Relaxed surfaces of PtGa (P213)

Miller indices refer to the conventional cell with roughly a = 4.9 Å. A slab's termination, or an adsorbate's site, needn't be the most stable one. Unless it was free, the lattice is the bulk crystal's, which may come from another functional.

A (100) slab (12 Ga and 12 Pt atoms), relaxed in r2SCAN:
24
Lattice="4.9192 0 0 0 4.9192 0 0 0 27.5128" pbc="T T F"
Ga 0.827 1.82 7.26
Pt 1.659 4.229 7.343
Ga 4.11 4.16 7.838
Pt 3.272 1.705 8.091
Pt 0.73 0.769 9.669
Ga 1.713 3.207 9.669
Ga 3.226 0.76 10.506
Pt 4.182 3.229 10.529
Ga 0.749 1.694 12.098
Pt 1.711 4.168 12.071
Pt 3.191 1.717 12.996
Ga 4.145 4.153 12.965
Pt 0.731 0.742 14.517
Ga 1.686 3.226 14.548
Ga 3.209 0.765 15.415
Pt 4.171 3.211 15.442
Ga 0.767 1.7 17.006
Pt 1.723 4.15 16.984
Pt 3.189 1.691 17.843
Ga 4.173 4.172 17.844
Pt 0.812 0.755 19.421
Ga 1.651 3.218 19.674
Pt 4.118 3.15 20.17
Ga 3.287 0.639 20.252

A (110) slab (12 Ga and 12 Pt atoms), relaxed in r2SCAN:
24
Lattice="4.9192 0 0 0 6.9568 0 0 0 24.2097" pbc="T T F"
Ga 1.839 1.457 7.224
Ga 0.596 5.672 7.672
Pt 4.288 0.935 7.871
Pt 3.02 5.349 8.484
Pt 0.804 3.399 8.684
Ga 3.298 2.921 9.217
Pt 1.706 0.723 9.679
Ga 4.156 6.929 10.2
Ga 1.664 5.166 10.578
Ga 0.748 2.407 11.244
Pt 4.186 4.517 11.241
Pt 3.217 1.771 11.835
Pt 0.758 6.925 12.374
Pt 1.726 4.179 12.969
Ga 3.208 6.289 12.966
Ga 4.123 3.53 13.632
Ga 1.696 1.767 14.01
Pt 4.165 1.016 14.53
Ga 0.839 5.775 14.993
Pt 3.263 5.297 15.526
Pt 0.561 3.347 15.726
Pt 1.828 0.805 16.339
Ga 3.055 3.024 16.538
Ga 4.298 0.282 16.985

A (210) slab (20 Ga and 20 Pt atoms), relaxed in r2SCAN:
40
Lattice="4.9192 0 0 0 10.9996 0 0 0 23.7105" pbc="T T F"
Ga 0.642 8.81 7.085
Ga 3.114 5.591 7.222
Pt 1.814 3.426 7.313
Ga 1.84 0.86 7.406
Ga 4.236 2.594 7.375
Pt 0.622 6.3 7.421
Pt 3.094 8.096 7.645
Pt 4.248 10.971 7.782
Ga 0.708 4.487 9.28
Pt 1.738 10.063 9.304
Pt 0.744 1.875 9.616
Ga 1.675 7.341 9.567
Ga 4.186 9.159 9.698
Pt 3.215 3.616 9.845
Ga 3.257 1.058 10.015
Pt 4.142 6.51 10.026
Pt 1.708 5.615 11.449
Ga 0.799 0.058 11.519
Ga 1.69 2.949 11.799
Pt 0.801 8.47 11.766
Ga 4.149 4.751 11.912
Pt 3.261 10.229 11.945
Ga 3.258 7.642 12.192
Pt 4.168 2.085 12.261
Pt 1.682 1.189 13.684
Ga 0.798 6.642 13.695
Pt 0.756 4.084 13.865
Ga 1.727 9.54 14.013
Ga 4.135 0.359 14.143
Pt 3.204 5.825 14.094
Ga 3.167 3.213 14.431
Pt 4.198 8.636 14.406
Pt 1.788 7.728 15.929
Pt 0.635 10.603 16.066
Pt 3.082 1.4 16.29
Ga 1.776 5.106 16.336
Ga 4.3 6.839 16.305
Pt 4.273 4.274 16.398
Ga 0.655 2.109 16.488
Ga 3.102 9.889 16.626

A (201) slab (20 Ga and 20 Pt atoms), relaxed in r2SCAN:
40
Lattice="4.9192 0 0 0 10.9996 0 0 0 25.6288" pbc="T T F"
Ga 0.734 0.094 7.383
Ga 1.809 6.89 7.924
Pt 3.24 10.798 8.143
Pt 1.663 2.203 8.364
Ga 4.112 2.081 8.747
Pt 4.248 6.456 8.747
Pt 0.743 9.069 8.87
Ga 0.776 4.429 9.135
Ga 3.25 8.721 9.554
Ga 1.685 0.27 10.099
Pt 3.154 4.087 10.085
Pt 1.692 6.729 10.51
Pt 4.198 10.909 10.953
Pt 0.716 2.526 11.081
Ga 4.142 6.239 11.252
Ga 0.737 8.86 11.538
Ga 3.218 2.16 11.86
Ga 1.689 4.726 12.137
Pt 3.19 8.457 12.279
Pt 1.739 0.112 12.663
Pt 4.199 4.288 12.966
Pt 0.731 6.943 13.349
Ga 4.148 10.673 13.491
Ga 0.759 2.24 13.768
Ga 3.197 6.539 14.091
Ga 1.682 9.161 14.376
Pt 3.176 1.873 14.547
Pt 1.739 4.491 14.675
Pt 4.151 8.67 15.118
Pt 0.694 0.312 15.544
Ga 4.144 4.13 15.53
Ga 0.79 6.678 16.074
Ga 3.236 10.97 16.493
Pt 3.203 6.33 16.758
Ga 1.653 2.319 16.882
Pt 1.789 8.943 16.882
Pt 4.122 2.197 17.265
Pt 0.78 4.601 17.486
Ga 4.269 8.51 17.705
Ga 3.193 4.306 18.246
